Relaxed structures: P-4m2 AlInP2(100) [zincblende (110)] on P4mm BaTiO3(110)

1 cell of AlInP2(100) on 1 of BaTiO3(110), with [010] along [001]; the film is strained by +1.0% and −1.1% in the plane and +0.4% along its normal. The learned potential PET-MAD placed the film on the substrate, for up to three pairs of terminations. DFT then relaxed up to 6 Å on each side of the interface, with the rest of the substrate held and the rest of the film rigid, and the same atoms of each slab alone.

The strained slab of P-4m2 AlInP2(100) [zincblende (110)] alone (5 Al, 5 In and 10 P atoms), relaxed in r2SCAN+rVV10:
20
Lattice="4.0379 0 0 0 5.6231 0 0 0 32" pbc="T T F"
P 3.879 3.956 6.78
Al 1.858 2.947 7.452
In 3.883 5.372 8.913
P 1.863 1.27 9.081
P 3.878 3.872 11.002
Al 1.858 2.594 11.062
P 1.856 1.294 13.039
In 3.874 5.382 13.039
Al 1.856 2.571 15.045
P 3.876 3.839 15.046
P 1.856 1.294 17.052
In 3.874 5.382 17.052
Al 1.856 2.571 19.059
P 3.876 3.839 19.059
In 3.878 5.402 21.03
P 1.86 1.32 21.079
Al 1.863 2.598 23.124
P 3.882 3.867 23.076
In 3.876 0.181 24.65
P 1.859 1.494 25.22

The interface (5 Al, 7 Ba, 5 In, 21 O, 10 P and 7 Ti atoms), relaxed in r2SCAN+rVV10:
55
Lattice="4.0379 0 0 0 5.6231 0 0 0 53.76" pbc="T T F"
O 1.973 1.396 7.145
Ba 4.036 5.618 8.166
O 3.964 2.929 8.328
Ti 2.059 2.592 8.409
O 1.956 4.353 9.652
O 1.985 1.456 9.815
Ti 2.103 5.542 11.121
O 3.947 5.612 11.119
Ba 0.016 2.79 11.165
O 1.974 1.406 12.547
O 1.974 4.217 12.547
Ba 0.013 0 13.953
Ti 2.087 2.812 13.953
O 3.953 2.812 13.953
O 1.974 1.406 15.359
O 1.974 4.217 15.359
Ti 2.087 0 16.765
O 3.953 0 16.765
Ba 0.013 2.812 16.765
O 1.974 1.406 18.17
O 1.974 4.217 18.17
Ba 0.013 0 19.576
Ti 2.087 2.812 19.576
O 3.953 2.812 19.576
O 1.969 1.447 20.964
O 1.977 4.242 21.019
Ba 0.018 2.831 22.349
O 3.937 0.034 22.396
Ti 2.109 5.594 22.412
O 1.977 1.501 23.726
O 1.941 4.42 23.913
Ti 2.098 2.74 25.037
O 3.943 2.944 25.052
Ba 0.002 0.107 25.482
O 1.942 1.646 26.476
P 3.882 4.101 28.252
In 1.865 2.618 28.458
P 1.865 0.911 30.296
Al 3.884 5.253 30.294
In 1.869 2.466 32.311
P 3.888 3.997 32.323
P 1.871 0.928 34.323
Al 3.889 5.283 34.323
In 1.869 2.471 36.33
P 3.889 4.006 36.33
P 1.871 0.928 38.337
Al 3.889 5.283 38.337
In 1.869 2.471 40.344
P 3.889 4.006 40.344
Al 3.892 5.305 42.321
P 1.874 0.962 42.382
P 3.897 3.982 44.305
In 1.879 2.462 44.471
Al 3.89 0.038 45.934
P 1.873 1.048 46.606

The strained slab of P-4m2 AlInP2(100) [zincblende (110)] alone (5 Al, 5 In and 10 P atoms), relaxed in r2SCAN+rVV10:
20
Lattice="4.0379 0 0 0 5.6231 0 0 0 32" pbc="T T F"
P 3.894 4.19 6.769
In 1.875 2.867 7.33
P 1.876 0.936 8.915
Al 3.895 5.278 8.867
P 3.895 4.019 10.922
In 1.876 2.481 10.951
P 1.875 0.925 12.94
Al 3.894 5.28 12.939
In 1.874 2.468 14.946
P 3.894 4.003 14.946
P 1.875 0.925 16.953
Al 3.894 5.28 16.953
In 1.874 2.468 18.96
P 3.894 4.003 18.96
Al 3.897 5.302 20.937
P 1.879 0.959 20.998
P 3.901 3.979 22.921
In 1.883 2.459 23.087
Al 3.894 0.035 24.55
P 1.877 1.045 25.222
